Relaxed structures: I4/mcm Ta2Si(112) on C2/m NbAs2(10-1)

2 cells of Ta2Si(112) on 3 of NbAs2(10-1), with [1-10] along [101]; the film is strained by +1.6% and +0.7% in the plane and −0.5% along its normal. The learned potential PET-MAD placed the film on the substrate, for up to three pairs of terminations. DFT then relaxed up to 6 Å on each side of the interface, with the rest of the substrate held and the rest of the film rigid, and the same atoms of each slab alone.

The interface (48 As, 24 Nb, 24 Si and 48 Ta atoms), relaxed in r2SCAN+rVV10:
144
Lattice="0 8.7606 0 -10.2135 0 0 0 0 40.32" pbc="T T F"
As -10.212 8.428 6.943
As -6.808 8.428 6.943
As -3.403 8.428 6.943
As -6.809 3.318 7.424
As -3.405 3.318 7.424
As 0 3.318 7.424
Nb -8.516 1.438 8.091
Nb -5.111 1.438 8.091
Nb -1.707 1.438 8.091
Nb -8.512 7.22 8.613
Nb -5.108 7.22 8.613
Nb -1.703 7.22 8.613
As -10.211 5.174 8.97
As -6.807 5.174 8.97
As -3.403 5.174 8.97
As -6.811 0.16 9.804
As -3.407 0.16 9.804
As -0.002 0.16 9.804
As -8.513 2.635 10.466
As -5.109 2.635 10.466
As -1.704 2.635 10.466
As -8.513 6.361 11.117
As -5.109 6.361 11.117
As -1.704 6.361 11.117
Nb -6.811 4.376 11.607
Nb -3.407 4.376 11.607
Nb -0.002 4.376 11.607
Nb -6.809 1.377 12.193
Nb -3.405 1.377 12.193
Nb 0 1.377 12.193
As -8.511 8.159 12.725
As -5.107 8.159 12.725
As -1.702 8.159 12.725
As -8.511 3.121 13.369
As -5.107 3.121 13.369
As -1.702 3.121 13.369
As -6.809 5.562 14.087
As -3.405 5.562 14.087
As 0 5.562 14.087
As -6.809 0.524 14.732
As -3.405 0.524 14.732
As 0 0.524 14.732
Nb -8.511 7.306 15.263
Nb -5.107 7.306 15.263
Nb -1.702 7.306 15.263
Nb -5.115 4.337 15.833
Nb -1.704 4.319 15.85
Nb -8.507 4.346 15.861
As -10.194 2.362 16.326
As -6.81 2.364 16.327
As -3.43 2.358 16.32
As -6.811 6.103 17.044
As -3.406 6.05 16.985
As -0.001 6.081 17.03
As -1.7 8.586 17.637
As -8.512 8.469 17.708
As -5.133 8.492 17.655
As -5.123 3.547 18.446
As -8.447 3.417 18.478
As -1.72 3.522 18.509
Nb -6.767 1.444 18.765
Nb -3.445 1.542 18.792
Nb -0.03 1.545 18.831
Nb -3.403 7.385 19.302
Nb -0.039 7.349 19.457
Nb -6.821 7.326 19.55
As -1.781 5.47 20.149
As -5.027 5.452 20.162
As -8.646 5.542 20.368
As -5.112 0.338 20.544
As -1.744 0.332 20.528
As -8.535 0.611 20.495
Ta -7.817 3.175 21.135
Ta -2.172 3.068 21.173
Ta -8.852 7.516 22.214
Ta -3.797 7.45 22.154
Ta -10.117 1.729 22.497
Ta -10.075 4.614 22.563
Ta -4.967 4.607 22.642
Si -7.471 5.338 22.614
Si -2.45 5.304 22.624
Si -7.499 1.002 22.701
Si -2.532 0.976 22.731
Ta -5 1.775 22.705
Ta -1.157 7.512 23.333
Ta -6.276 7.532 23.353
Ta -7.622 3.161 24.112
Ta -2.529 3.156 24.104
Ta -8.83 0.215 24.824
Ta -3.74 0.187 24.849
Si -6.295 0.97 24.826
Si -1.173 0.967 24.772
Si -6.291 5.321 24.804
Si -1.189 5.324 24.778
Ta -8.831 6.059 24.808
Ta -3.726 6.068 24.833
Ta -10.131 3.146 25.474
Ta -5.002 3.141 25.54
Ta -1.22 7.53 26.234
Ta -6.329 7.524 26.253
Si -10.15 0.937 26.982
Si -5.043 0.937 26.982
Ta -7.598 1.714 26.98
Ta -2.491 1.714 26.98
Ta -7.597 4.577 26.98
Ta -2.49 4.577 26.98
Si -10.149 5.353 26.982
Si -5.042 5.353 26.982
Ta -8.784 7.525 27.7
Ta -3.677 7.525 27.7
Ta -5.123 3.144 28.437
Ta -0.017 3.144 28.437
Ta -6.34 0.161 29.139
Ta -1.233 0.161 29.139
Si -8.899 0.968 29.132
Si -3.792 0.968 29.132
Si -8.899 5.321 29.132
Si -3.792 5.321 29.132
Ta -6.34 6.125 29.136
Ta -1.234 6.125 29.136
Ta -7.584 3.144 29.839
Ta -2.477 3.144 29.839
Ta -8.995 7.523 30.558
Ta -3.888 7.523 30.558
Si -7.615 0.929 31.265
Si -2.509 0.929 31.265
Ta -10.182 1.71 31.304
Ta -5.075 1.71 31.304
Ta -10.181 4.574 31.307
Ta -5.074 4.574 31.307
Si -7.615 5.36 31.265
Si -2.508 5.36 31.265
Ta -6.365 7.524 32.072
Ta -1.259 7.524 32.072
Ta -7.774 3.144 32.63
Ta -2.667 3.144 32.63
Ta -9.067 0.106 33.235
Ta -3.96 0.106 33.235
Ta -9.071 6.178 33.238
Ta -3.964 6.178 33.238
Si -6.529 0.978 33.505
Si -1.423 0.978 33.505
Si -6.534 5.308 33.507
Si -1.427 5.308 33.507

The strained slab of I4/mcm Ta2Si(112) alone (24 Si and 48 Ta atoms), relaxed in r2SCAN+rVV10:
72
Lattice="0 8.7606 0 -10.2135 0 0 0 0 25.6" pbc="T T F"
Ta -7.957 3.06 6.752
Ta -2.85 3.06 6.752
Ta -9.006 7.441 7.652
Ta -3.899 7.441 7.652
Si -7.532 0.821 7.791
Si -2.425 0.821 7.791
Si -7.532 5.299 7.792
Si -2.425 5.299 7.792
Ta -10.08 1.628 7.977
Ta -4.973 1.628 7.977
Ta -10.081 4.492 7.978
Ta -4.974 4.492 7.978
Ta -6.344 7.44 8.683
Ta -1.237 7.44 8.683
Ta -7.678 3.06 9.398
Ta -2.571 3.06 9.398
Ta -8.857 0.128 10.116
Ta -3.751 0.128 10.116
Si -6.332 0.892 10.098
Si -1.226 0.892 10.098
Si -6.332 5.228 10.098
Si -1.225 5.228 10.098
Ta -8.857 5.992 10.116
Ta -3.75 5.992 10.116
Ta -10.151 3.06 10.827
Ta -5.044 3.06 10.827
Ta -6.376 7.44 11.558
Ta -1.269 7.44 11.558
Si -10.193 0.852 12.29
Si -5.087 0.852 12.29
Ta -7.641 1.629 12.288
Ta -2.535 1.629 12.288
Ta -7.64 4.492 12.288
Ta -2.534 4.492 12.288
Si -10.192 5.268 12.29
Si -5.085 5.268 12.29
Ta -8.827 7.44 13.008
Ta -3.72 7.44 13.008
Ta -5.167 3.059 13.744
Ta -0.06 3.059 13.744
Ta -6.383 0.076 14.447
Ta -1.276 0.076 14.447
Si -8.943 0.883 14.439
Si -3.836 0.883 14.439
Si -8.943 5.236 14.44
Si -3.836 5.236 14.44
Ta -6.384 6.04 14.444
Ta -1.277 6.04 14.444
Ta -7.628 3.059 15.147
Ta -2.521 3.059 15.147
Ta -9.039 7.438 15.866
Ta -3.932 7.438 15.866
Si -7.659 0.843 16.573
Si -2.553 0.843 16.573
Ta -5.119 1.625 16.612
Ta -0.012 1.625 16.612
Ta -5.118 4.489 16.615
Ta -0.011 4.489 16.615
Si -7.659 5.275 16.573
Si -2.552 5.275 16.573
Ta -6.409 7.439 17.38
Ta -1.302 7.439 17.38
Ta -7.818 3.059 17.938
Ta -2.711 3.059 17.938
Ta -9.11 0.021 18.543
Ta -4.003 0.021 18.543
Ta -9.114 6.093 18.546
Ta -4.008 6.093 18.546
Si -6.573 0.893 18.812
Si -1.466 0.893 18.812
Si -6.578 5.223 18.815
Si -1.471 5.223 18.815

The interface (48 As, 24 Nb, 24 Si and 48 Ta atoms), relaxed in r2SCAN+rVV10:
144
Lattice="0 8.7606 0 -10.2135 0 0 0 0 40.32" pbc="T T F"
As -10.212 8.428 6.992
As -6.808 8.428 6.992
As -3.403 8.428 6.992
As -6.809 3.318 7.473
As -3.405 3.318 7.473
As 0 3.318 7.473
Nb -8.516 1.438 8.139
Nb -5.111 1.438 8.139
Nb -1.707 1.438 8.139
Nb -8.512 7.22 8.661
Nb -5.108 7.22 8.661
Nb -1.703 7.22 8.661
As -10.211 5.174 9.018
As -6.807 5.174 9.018
As -3.403 5.174 9.018
As -6.811 0.16 9.852
As -3.407 0.16 9.852
As -0.002 0.16 9.852
As -8.513 2.635 10.515
As -5.109 2.635 10.515
As -1.704 2.635 10.515
As -8.513 6.361 11.165
As -5.109 6.361 11.165
As -1.704 6.361 11.165
Nb -6.811 4.376 11.655
Nb -3.407 4.376 11.655
Nb -0.002 4.376 11.655
Nb -6.809 1.377 12.242
Nb -3.405 1.377 12.242
Nb 0 1.377 12.242
As -8.511 8.159 12.773
As -5.107 8.159 12.773
As -1.702 8.159 12.773
As -8.511 3.121 13.418
As -5.107 3.121 13.418
As -1.702 3.121 13.418
As -6.809 5.562 14.135
As -3.405 5.562 14.135
As 0 5.562 14.135
As -6.809 0.524 14.78
As -3.405 0.524 14.78
As 0 0.524 14.78
Nb -8.511 7.306 15.311
Nb -5.107 7.306 15.311
Nb -1.702 7.306 15.311
Nb -8.501 4.333 15.888
Nb -5.119 4.322 15.911
Nb -1.698 4.315 15.851
As -10.179 2.342 16.393
As -6.806 2.348 16.438
As -3.434 2.341 16.411
As -3.403 6.035 17.026
As -10.203 6.095 17.006
As -6.812 6.069 17.096
As -8.472 8.545 17.708
As -1.746 8.59 17.695
As -5.11 8.507 17.779
As -1.685 3.445 18.353
As -8.554 3.422 18.455
As -5.089 3.483 18.561
Nb -6.809 1.488 18.949
Nb -3.393 1.507 18.935
Nb -0.013 1.479 18.889
Nb -3.394 7.249 19.421
Nb -0.033 7.378 19.391
Nb -6.8 7.239 19.601
As -1.587 5.401 19.726
As -8.768 5.519 20.117
As -4.932 5.263 20.433
As -8.525 0.281 20.481
As -1.838 0.216 20.688
As -5 0.307 20.683
Ta -7.228 4.521 21.714
Ta -2.424 4.497 21.877
Si -0.857 2.481 22.211
Si -0.922 6.657 22.244
Si -6.004 2.36 22.289
Si -6.096 6.803 22.332
Ta -8.638 7.346 22.336
Ta -3.406 1.714 22.352
Ta -8.533 1.814 22.448
Ta -3.51 7.561 22.424
Ta -9.788 4.57 23.136
Ta -4.82 4.571 23.133
Ta -1.021 0.195 23.659
Ta -6.087 0.203 23.805
Si -9.925 2.38 24.523
Si -4.78 2.378 24.528
Ta -2.209 3.156 24.544
Ta -7.355 6.009 24.533
Ta -2.236 6.005 24.539
Si -9.938 6.792 24.511
Si -4.808 6.772 24.55
Ta -7.318 3.159 24.563
Ta -8.602 0.206 25.176
Ta -3.458 0.193 25.229
Ta -9.892 4.583 26
Ta -4.795 4.576 26.034
Ta -6.066 1.633 26.701
Ta -0.973 1.641 26.7
Si -8.623 2.38 26.691
Si -3.516 2.388 26.695
Si -8.631 6.787 26.685
Si -3.523 6.771 26.698
Ta -6.069 7.52 26.702
Ta -0.985 7.516 26.696
Ta -7.266 4.582 27.419
Ta -2.159 4.582 27.419
Ta -8.712 0.202 28.156
Ta -3.606 0.202 28.156
Ta -9.932 3.194 28.849
Ta -4.825 3.194 28.849
Si -7.379 2.391 28.859
Si -2.272 2.391 28.859
Ta -9.93 5.967 28.851
Ta -4.823 5.967 28.851
Si -7.378 6.773 28.857
Si -2.271 6.773 28.857
Ta -6.071 0.201 29.529
Ta -0.964 0.201 29.529
Ta -7.457 4.58 30.323
Ta -2.35 4.58 30.323
Ta -8.681 1.633 31.016
Ta -3.575 1.633 31.016
Si -6.088 2.405 30.995
Si -0.981 2.405 30.995
Si -6.09 6.758 30.993
Si -0.983 6.758 30.993
Ta -8.683 7.527 31.011
Ta -3.577 7.527 31.011
Ta -9.914 4.582 31.815
Ta -4.808 4.582 31.815
Ta -6.171 0.2 32.409
Ta -1.064 0.2 32.409
Ta -7.568 3.164 32.988
Ta -2.461 3.164 32.988
Ta -7.563 6 32.99
Ta -2.456 6 32.99
Si -10.076 2.421 33.352
Si -4.969 2.421 33.352
Si -10.071 6.738 33.352
Si -4.965 6.738 33.352
Ta -8.699 0.201 33.465
Ta -3.592 0.201 33.465

The strained slab of I4/mcm Ta2Si(112) alone (24 Si and 48 Ta atoms), relaxed in r2SCAN+rVV10:
72
Lattice="0 8.7606 0 -10.2135 0 0 0 0 25.6" pbc="T T F"
Ta -7.35 4.603 7.136
Ta -2.243 4.601 7.136
Si -5.977 2.389 7.196
Si -0.869 2.388 7.196
Si -5.975 6.817 7.197
Si -0.87 6.817 7.197
Ta -8.476 1.64 7.56
Ta -3.37 1.645 7.557
Ta -8.475 7.567 7.561
Ta -3.368 7.571 7.564
Ta -9.888 4.603 8.112
Ta -4.781 4.602 8.112
Ta -6.082 0.223 8.706
Ta -0.976 0.223 8.706
Ta -7.343 3.149 9.537
Ta -2.236 3.149 9.537
Ta -7.343 6.058 9.537
Ta -2.237 6.058 9.536
Si -9.923 2.402 9.556
Si -4.816 2.402 9.555
Si -9.924 6.803 9.555
Si -4.817 6.803 9.555
Ta -8.57 0.223 10.247
Ta -3.464 0.222 10.247
Ta -9.909 4.603 11.04
Ta -4.802 4.603 11.04
Ta -6.078 1.652 11.73
Ta -0.971 1.651 11.731
Si -8.628 2.414 11.72
Si -3.521 2.413 11.72
Si -8.628 6.792 11.72
Si -3.521 6.792 11.72
Ta -6.077 7.554 11.73
Ta -0.971 7.554 11.73
Ta -7.273 4.603 12.44
Ta -2.166 4.603 12.44
Ta -8.719 0.223 13.177
Ta -3.612 0.223 13.177
Si -7.385 2.412 13.88
Si -2.279 2.412 13.88
Ta -9.939 3.215 13.87
Ta -4.832 3.215 13.87
Ta -9.937 5.988 13.872
Ta -4.83 5.988 13.872
Si -7.384 6.794 13.878
Si -2.277 6.794 13.878
Ta -6.078 0.222 14.55
Ta -0.971 0.222 14.55
Ta -7.463 4.601 15.343
Ta -2.357 4.601 15.343
Ta -8.688 1.654 16.037
Ta -3.582 1.654 16.037
Si -6.095 2.426 16.016
Si -0.988 2.426 16.016
Si -6.097 6.779 16.014
Si -0.99 6.779 16.014
Ta -8.69 7.548 16.032
Ta -3.583 7.548 16.032
Ta -9.921 4.603 16.836
Ta -4.814 4.603 16.836
Ta -6.178 0.221 17.43
Ta -1.071 0.221 17.43
Ta -7.575 3.185 18.009
Ta -2.468 3.185 18.009
Ta -7.57 6.021 18.011
Ta -2.463 6.021 18.011
Si -10.082 2.442 18.372
Si -4.976 2.442 18.372
Si -10.078 6.759 18.373
Si -4.971 6.759 18.373
Ta -8.706 0.222 18.486
Ta -3.599 0.222 18.486

The interface (48 As, 24 Nb, 24 Si and 48 Ta atoms), relaxed in r2SCAN+rVV10:
144
Lattice="0 8.7606 0 -10.2135 0 0 0 0 40.32" pbc="T T F"
As -10.212 8.428 6.791
As -6.808 8.428 6.791
As -3.403 8.428 6.791
As -6.809 3.318 7.272
As -3.405 3.318 7.272
As 0 3.318 7.272
Nb -8.516 1.438 7.939
Nb -5.111 1.438 7.939
Nb -1.707 1.438 7.939
Nb -8.512 7.22 8.461
Nb -5.108 7.22 8.461
Nb -1.703 7.22 8.461
As -10.211 5.174 8.818
As -6.807 5.174 8.818
As -3.403 5.174 8.818
As -6.811 0.16 9.652
As -3.407 0.16 9.652
As -0.002 0.16 9.652
As -8.513 2.635 10.315
As -5.109 2.635 10.315
As -1.704 2.635 10.315
As -8.513 6.361 10.965
As -5.109 6.361 10.965
As -1.704 6.361 10.965
Nb -6.811 4.376 11.455
Nb -3.407 4.376 11.455
Nb -0.002 4.376 11.455
Nb -6.809 1.377 12.042
Nb -3.405 1.377 12.042
Nb 0 1.377 12.042
As -8.511 8.159 12.573
As -5.107 8.159 12.573
As -1.702 8.159 12.573
As -8.511 3.121 13.217
As -5.107 3.121 13.217
As -1.702 3.121 13.217
As -6.809 5.562 13.935
As -3.405 5.562 13.935
As 0 5.562 13.935
As -6.809 0.524 14.58
As -3.405 0.524 14.58
As 0 0.524 14.58
Nb -8.511 7.306 15.111
Nb -5.107 7.306 15.111
Nb -1.702 7.306 15.111
Nb -5.115 4.313 15.649
Nb -8.513 4.314 15.689
Nb -1.693 4.315 15.678
As -3.386 2.342 16.195
As 0 2.33 16.24
As -6.837 2.329 16.25
As -3.398 6.024 16.804
As -0.004 6.027 16.831
As -6.816 6.052 16.824
As -1.716 8.59 17.445
As -5.106 8.588 17.517
As -8.457 8.617 17.652
As -5.113 3.407 18.143
As -8.519 3.465 18.317
As -1.664 3.464 18.306
Nb -3.406 1.508 18.729
Nb -0.004 1.495 18.756
Nb -6.777 1.521 18.857
Nb -0.024 7.295 19.124
Nb -6.718 7.233 19.228
Nb -3.407 7.248 19.157
As -5.08 5.301 19.596
As -8.565 5.418 19.894
As -1.642 5.392 19.946
As -1.734 0.183 20.199
As -5.014 0.237 20.427
As -9.014 0.967 21.298
Si -2.629 2.598 21.546
Si -7.558 2.929 21.495
Ta -0.073 3.513 21.611
Si -7.678 7.138 21.663
Ta -5.051 3.592 21.753
Ta -5.101 6.444 21.833
Si -2.618 7.229 21.769
Ta -0.001 6.282 21.882
Ta -6.52 0.591 22.419
Ta -1.214 0.598 22.608
Ta -2.584 4.922 23.037
Ta -7.662 4.973 23.093
Ta -8.967 2.113 23.834
Si -6.399 2.774 23.821
Si -1.312 2.829 23.845
Ta -3.822 2.031 23.882
Si -1.344 7.149 23.913
Si -6.433 7.193 23.878
Ta -8.989 7.967 23.87
Ta -3.854 7.953 23.952
Ta -10.193 4.998 24.53
Ta -5.093 4.975 24.544
Ta -6.419 0.618 25.34
Ta -1.305 0.615 25.387
Si -5.132 2.797 26.024
Si -0.017 2.813 26.021
Ta -2.587 3.548 26.018
Ta -7.682 3.555 26.006
Ta -7.703 6.415 26.009
Ta -2.603 6.4 26.031
Si -5.154 7.169 26.044
Si -0.036 7.17 26.034
Ta -8.895 0.604 26.75
Ta -3.788 0.604 26.75
Ta -5.235 4.984 27.487
Ta -0.128 4.984 27.487
Ta -6.425 2.037 28.201
Ta -1.318 2.037 28.201
Si -8.976 2.813 28.203
Si -3.87 2.813 28.203
Si -8.978 7.157 28.203
Si -3.871 7.157 28.203
Ta -6.426 7.935 28.201
Ta -1.319 7.935 28.201
Ta -7.671 4.985 28.866
Ta -2.564 4.985 28.866
Ta -9.056 0.603 29.685
Ta -3.949 0.603 29.685
Si -7.726 2.769 30.365
Si -2.619 2.769 30.365
Ta -5.203 3.55 30.352
Ta -0.097 3.55 30.352
Ta -5.202 6.417 30.356
Ta -0.095 6.417 30.356
Si -7.724 7.201 30.364
Si -2.617 7.201 30.364
Ta -6.388 0.604 31.063
Ta -1.281 0.604 31.063
Ta -7.746 4.986 31.712
Ta -2.639 4.986 31.712
Ta -9.106 2.007 32.483
Ta -4 2.007 32.483
Ta -9.111 7.961 32.475
Ta -4.004 7.961 32.475
Si -6.545 2.872 32.687
Si -1.439 2.872 32.687
Si -6.549 7.098 32.692
Si -1.443 7.098 32.692
Ta -10.155 4.987 32.822
Ta -5.048 4.987 32.822
Ta -6.322 0.606 33.702
Ta -1.216 0.606 33.702

The strained slab of I4/mcm Ta2Si(112) alone (24 Si and 48 Ta atoms), relaxed in r2SCAN+rVV10:
72
Lattice="0 8.7606 0 -10.2135 0 0 0 0 25.6" pbc="T T F"
Si -7.568 2.762 6.739
Si -2.461 2.762 6.739
Si -7.569 7.232 6.739
Si -2.463 7.232 6.739
Ta -10.14 3.646 7.029
Ta -5.033 3.646 7.029
Ta -10.142 6.35 7.028
Ta -5.035 6.35 7.028
Ta -6.265 0.617 7.655
Ta -1.158 0.617 7.655
Ta -7.673 4.997 8.126
Ta -2.566 4.997 8.126
Ta -9.028 2.052 8.949
Ta -3.921 2.052 8.949
Si -6.475 2.823 8.999
Si -1.369 2.823 8.999
Si -6.475 7.171 8.999
Si -1.369 7.171 8.999
Ta -9.028 7.942 8.95
Ta -3.921 7.942 8.95
Ta -10.178 4.997 9.692
Ta -5.072 4.997 9.692
Ta -6.443 0.617 10.458
Ta -1.336 0.617 10.458
Si -5.149 2.804 11.146
Si -0.042 2.804 11.146
Ta -7.707 3.564 11.138
Ta -2.6 3.564 11.138
Ta -7.707 6.43 11.139
Ta -2.6 6.43 11.139
Si -5.149 7.189 11.146
Si -0.043 7.189 11.146
Ta -8.922 0.616 11.861
Ta -3.815 0.616 11.861
Ta -5.262 4.996 12.597
Ta -0.155 4.996 12.597
Ta -6.452 2.049 13.312
Ta -1.345 2.049 13.312
Si -9.003 2.825 13.314
Si -3.897 2.825 13.314
Si -9.005 7.169 13.313
Si -3.898 7.169 13.313
Ta -6.453 7.947 13.312
Ta -1.346 7.947 13.312
Ta -7.697 4.996 13.976
Ta -2.591 4.996 13.976
Ta -9.082 0.615 14.795
Ta -3.976 0.615 14.795
Si -7.753 2.781 15.476
Si -2.646 2.781 15.476
Ta -5.23 3.562 15.463
Ta -0.123 3.562 15.463
Ta -5.229 6.428 15.467
Ta -0.122 6.428 15.467
Si -7.751 7.213 15.475
Si -2.644 7.213 15.475
Ta -6.415 0.616 16.174
Ta -1.308 0.616 16.174
Ta -7.773 4.998 16.822
Ta -2.666 4.998 16.822
Ta -9.133 2.019 17.594
Ta -4.027 2.019 17.594
Ta -9.138 7.973 17.585
Ta -4.031 7.973 17.585
Si -6.572 2.884 17.798
Si -1.466 2.884 17.798
Si -6.576 7.109 17.802
Si -1.47 7.109 17.802
Ta -10.182 4.998 17.932
Ta -5.075 4.998 17.932
Ta -6.349 0.618 18.812
Ta -1.242 0.618 18.812
